Relaxed structures: P6/mmm LaCu2(10-11) on P-31m CaSb2O6(10-12)

5 cells of LaCu2(10-11) on 2 of CaSb2O6(10-12), with [10-1-2] along [1-210]; the film is strained by −1.7% and −3.1% in the plane and +4.0% along its normal. The learned potential PET-MAD placed the film on the substrate, for up to three pairs of terminations. DFT then relaxed up to 6 Å on each side of the interface, with the rest of the substrate held and the rest of the film rigid, and the same atoms of each slab alone.

The interface (18 Ca, 50 Cu, 25 La, 108 O and 36 Sb atoms), relaxed in r2SCAN+rVV10:
237
Lattice="-10.5058 0 0 -5.2529 -10.3765 0 0 0 46.08" pbc="T T F"
O -10.041 -5.727 6.86
O -4.788 -5.727 6.86
O -10.964 -9.101 7.028
O -5.711 -9.101 7.028
Sb -10.195 -7.52 7.631
Sb -4.943 -7.52 7.631
O -12.156 -3.871 7.637
O -6.903 -3.871 7.637
Ca -10.571 -0.711 8.051
Ca -5.318 -0.711 8.051
O -13.768 -7.97 8.238
O -8.515 -7.97 8.238
O -9.572 -2.89 8.187
O -4.319 -2.89 8.187
Sb -10.56 -4.646 8.474
Sb -5.308 -4.646 8.474
O -11.179 -6.523 9.011
O -5.926 -6.523 9.011
O -7.265 -1.375 9.048
O -2.012 -1.375 9.048
Sb -7.906 -3.291 9.227
Sb -2.653 -3.291 9.227
O -8.887 -4.994 9.525
O -3.634 -4.994 9.525
O -14.819 -10.353 9.952
O -9.566 -10.353 9.952
O -11.492 -3.932 10.136
O -6.239 -3.932 10.136
Ca -13.12 -7.086 10.151
Ca -7.867 -7.086 10.151
O -12.154 -9.312 10.514
O -6.901 -9.312 10.514
Sb -7.89 -0.648 10.808
Sb -2.637 -0.648 10.808
O -8.596 -2.498 10.951
O -3.343 -2.498 10.951
O -9.808 -7.851 11.347
O -4.555 -7.851 11.347
Sb -10.514 -9.699 11.575
Sb -5.262 -9.699 11.575
O -6.225 -1.058 11.828
O -0.972 -1.058 11.828
O -12.153 -6.352 12.149
O -6.9 -6.352 12.149
Ca -10.522 -3.212 12.224
Ca -5.269 -3.212 12.224
O -14.098 -10.36 12.444
O -8.846 -10.36 12.444
O -9.54 -5.322 12.718
O -4.287 -5.322 12.718
Sb -10.506 -7.038 13.021
Sb -5.253 -7.038 13.021
O -11.2 -8.892 13.249
O -5.947 -8.892 13.249
O -12.438 -3.854 13.522
O -7.185 -3.854 13.522
Sb -13.132 -5.708 13.75
Sb -7.879 -5.708 13.75
O -14.098 -7.425 14.053
O -8.846 -7.425 14.053
O -9.54 -2.387 14.327
O -4.287 -2.387 14.327
Ca -13.132 -9.567 14.479
Ca -7.879 -9.567 14.479
O -11.472 -6.371 14.631
O -6.219 -6.371 14.631
O -6.913 -1.333 14.905
O -1.66 -1.333 14.905
Sb -7.879 -3.049 15.208
Sb -2.626 -3.049 15.208
O -8.573 -4.904 15.436
O -3.32 -4.904 15.436
O -15.065 -10.242 15.71
O -9.812 -10.242 15.71
Sb -10.506 -1.72 15.937
Sb -5.253 -1.72 15.937
O -11.472 -3.436 16.241
O -6.219 -3.436 16.241
O -12.166 -8.775 16.515
O -6.913 -8.775 16.515
Ca -10.506 -5.578 16.667
Ca -5.253 -5.578 16.667
O -8.846 -2.382 16.819
O -3.593 -2.382 16.819
O -9.54 -7.721 17.092
O -4.287 -7.721 17.092
Sb -10.506 -9.437 17.396
Sb -5.253 -9.437 17.396
O -5.947 -0.915 17.623
O -0.694 -0.915 17.623
O -12.438 -6.253 17.897
O -7.185 -6.253 17.897
Sb -13.132 -8.108 18.125
Sb -7.879 -8.108 18.125
O -14.099 -9.824 18.428
O -8.846 -9.824 18.428
O -9.54 -4.786 18.702
O -4.287 -4.786 18.702
Ca -7.879 -1.59 18.854
Ca -2.626 -1.59 18.854
O -11.472 -8.77 19.006
O -6.219 -8.77 19.006
O -12.166 -3.732 19.28
O -6.913 -3.732 19.28
Sb -13.132 -5.448 19.583
Sb -7.879 -5.448 19.583
O -13.826 -7.303 19.811
O -8.573 -7.303 19.811
O -9.812 -2.264 20.084
O -4.559 -2.264 20.084
Sb -10.506 -4.119 20.312
Sb -5.253 -4.119 20.312
O -11.472 -5.835 20.615
O -6.219 -5.835 20.615
O -6.939 -0.758 20.841
O -1.707 -0.822 20.925
Ca -5.267 -7.951 21.057
Ca -10.483 -7.946 21.083
O -8.854 -4.798 21.187
O -3.599 -4.787 21.193
O -9.519 -10.111 21.444
O -14.838 -10.092 21.464
Sb -5.279 -1.425 21.715
Sb -10.519 -1.455 21.758
O -11.17 -3.323 22.012
O -5.952 -3.29 21.977
O -12.509 -8.572 22.194
O -7.181 -8.635 22.347
Sb -7.895 -0.073 22.457
Sb -2.65 -0.122 22.544
O -8.858 -1.791 22.794
O -3.7 -1.806 22.914
O -9.576 -7.152 23.216
O -4.372 -7.19 23.169
Ca -7.916 -3.95 23.16
Ca -2.654 -3.976 23.231
O -6.223 -0.699 23.282
O -0.976 -0.823 23.378
O -6.96 -6.099 23.786
O -12.159 -6.033 23.796
Sb -13.128 -7.762 23.899
Sb -7.937 -7.856 24.028
O -13.776 -9.659 24.171
O -8.534 -9.748 24.246
O -4.278 -4.792 24.719
Sb -5.289 -6.41 24.811
O -11.508 -8.241 24.911
Sb -10.497 -6.457 24.91
O -9.543 -4.784 24.86
O -6.861 -2.939 24.979
Ca -5.237 -10.196 25.208
O -6.301 -8.18 25.179
Ca -5.256 -1.342 25.23
O -1.875 -3.542 25.316
O -14.103 -7.306 25.646
O -8.845 -7.34 25.735
Sb -10.853 -2.776 26.299
La -7.769 -4.013 26.454
O -1.371 -1.005 26.464
O -6.107 -5.867 26.554
O -11.408 -6.29 26.659
La -2.907 -5.001 26.696
O -6.047 -0.058 26.815
La -12.38 -8.659 27.212
La -7.346 -7.578 27.693
Cu -4.878 -9.545 28.392
Sb -4.6 -2.926 28.513
La -2.027 -1.017 28.525
Cu -6.2 -0.883 28.524
Cu -10.597 -6.385 28.614
Cu -5.817 -5.238 28.704
Cu -11.01 -3.83 28.69
Cu -8.78 -1.166 28.762
Cu -4.428 -7.241 29.109
Cu -8.756 -4.919 29.074
Cu -9.933 -8.99 29.253
Cu -7.13 -3.021 29.342
Cu -12.466 -7.262 30.062
Cu -7.34 -9.175 30.49
Cu -1.941 -2.996 30.648
Cu -11.415 -5.159 30.747
Cu -7.082 -5.05 30.737
Cu -7.252 -0.898 30.669
La -14.66 -9.293 31.112
La -3.947 -5.057 31.079
La -9.294 -7.07 31.191
La -9.509 -2.885 31.199
La -4.31 -0.907 31.221
Cu -6.165 -7.162 31.277
Cu -11.57 -9.118 31.374
Cu -1.274 -0.848 31.641
Cu -6.455 -2.97 31.72
Cu -9.973 -9.166 33.379
Cu -4.72 -7.091 33.379
Cu -9.972 -5.016 33.379
Cu -4.72 -2.94 33.379
Cu -9.972 -0.865 33.379
La -6.917 -9.166 33.861
La -12.17 -7.09 33.861
La -6.917 -5.015 33.861
La -1.664 -2.94 33.861
La -6.917 -0.865 33.861
Cu -14.371 -9.167 34.341
Cu -9.118 -7.092 34.341
Cu -3.865 -5.017 34.341
Cu -9.118 -2.941 34.341
Cu -3.865 -0.866 34.341
Cu -12.751 -9.166 36.254
Cu -7.499 -7.09 36.254
Cu -12.752 -5.015 36.254
Cu -7.499 -2.94 36.254
Cu -2.246 -0.864 36.254
La -9.7 -9.172 36.467
La -4.448 -7.096 36.467
La -9.7 -5.021 36.467
La -4.448 -2.946 36.467
La -9.7 -0.871 36.467
Cu -6.704 -9.166 37.341
Cu -11.957 -7.09 37.341
Cu -6.704 -5.015 37.341
Cu -11.957 -2.94 37.341
Cu -6.704 -0.865 37.341
Cu -15.085 -9.166 38.73
Cu -9.832 -7.091 38.73
Cu -4.58 -5.016 38.73
Cu -9.832 -2.94 38.73
Cu -4.579 -0.865 38.73
Cu -8.748 -9.168 39.219
Cu -14.001 -7.093 39.219
Cu -8.748 -5.018 39.219
Cu -3.495 -2.942 39.219
Cu -8.748 -0.867 39.219
La -11.949 -9.166 39.449
La -6.696 -7.09 39.449
La -11.949 -5.015 39.449
La -6.696 -2.94 39.449
La -1.443 -0.865 39.449

The strained slab of P6/mmm LaCu2(10-11) alone (50 Cu and 25 La atoms), relaxed in r2SCAN+rVV10:
75
Lattice="-10.5058 0 0 -5.2529 -10.3765 0 0 0 25.6" pbc="T T F"
La -12.479 -9.418 7.168
La -7.227 -7.344 7.166
La -12.479 -5.267 7.168
La -7.227 -3.191 7.165
La -1.973 -1.117 7.167
Cu -5.18 -9.415 7.427
Cu -10.431 -7.34 7.423
Cu -5.183 -5.264 7.432
Cu -10.43 -3.189 7.422
Cu -5.179 -1.113 7.425
Cu -9.337 -9.419 7.902
Cu -4.084 -7.343 7.901
Cu -9.336 -5.268 7.899
Cu -4.084 -3.192 7.901
Cu -9.338 -1.117 7.903
Cu -7.208 -9.416 9.304
Cu -12.461 -7.34 9.304
Cu -7.208 -5.265 9.302
Cu -1.956 -3.19 9.304
Cu -7.208 -1.115 9.304
La -14.712 -9.408 10.17
La -9.46 -7.334 10.168
La -4.205 -5.258 10.171
La -9.46 -3.184 10.168
La -4.207 -1.109 10.169
Cu -11.656 -9.414 10.384
Cu -6.403 -7.338 10.384
Cu -11.657 -5.263 10.385
Cu -6.404 -3.189 10.384
Cu -1.15 -1.112 10.384
Cu -10.031 -9.408 12.32
Cu -4.778 -7.333 12.32
Cu -10.031 -5.257 12.32
Cu -4.778 -3.182 12.32
Cu -10.031 -1.107 12.32
La -6.975 -9.408 12.802
La -12.228 -7.332 12.802
La -6.975 -5.257 12.802
La -1.722 -3.182 12.802
La -6.975 -1.107 12.802
Cu -14.429 -9.409 13.282
Cu -9.176 -7.334 13.282
Cu -3.923 -5.258 13.282
Cu -9.176 -3.183 13.282
Cu -3.923 -1.108 13.282
Cu -12.81 -9.408 15.194
Cu -7.557 -7.332 15.194
Cu -12.81 -5.257 15.194
Cu -7.557 -3.182 15.194
Cu -2.304 -1.106 15.194
La -9.759 -9.414 15.408
La -4.506 -7.338 15.408
La -9.759 -5.263 15.408
La -4.506 -3.188 15.408
La -9.759 -1.112 15.408
Cu -6.763 -9.408 16.282
Cu -12.015 -7.332 16.282
Cu -6.763 -5.257 16.282
Cu -12.015 -3.182 16.282
Cu -6.762 -1.106 16.282
Cu -15.144 -9.408 17.671
Cu -9.891 -7.333 17.671
Cu -4.638 -5.258 17.671
Cu -9.891 -3.182 17.671
Cu -4.638 -1.107 17.671
Cu -8.807 -9.41 18.159
Cu -14.059 -7.335 18.159
Cu -8.807 -5.259 18.159
Cu -3.554 -3.184 18.159
Cu -8.807 -1.109 18.159
La -12.007 -9.408 18.39
La -6.754 -7.332 18.39
La -12.007 -5.257 18.39
La -6.754 -3.182 18.39
La -1.501 -1.106 18.39
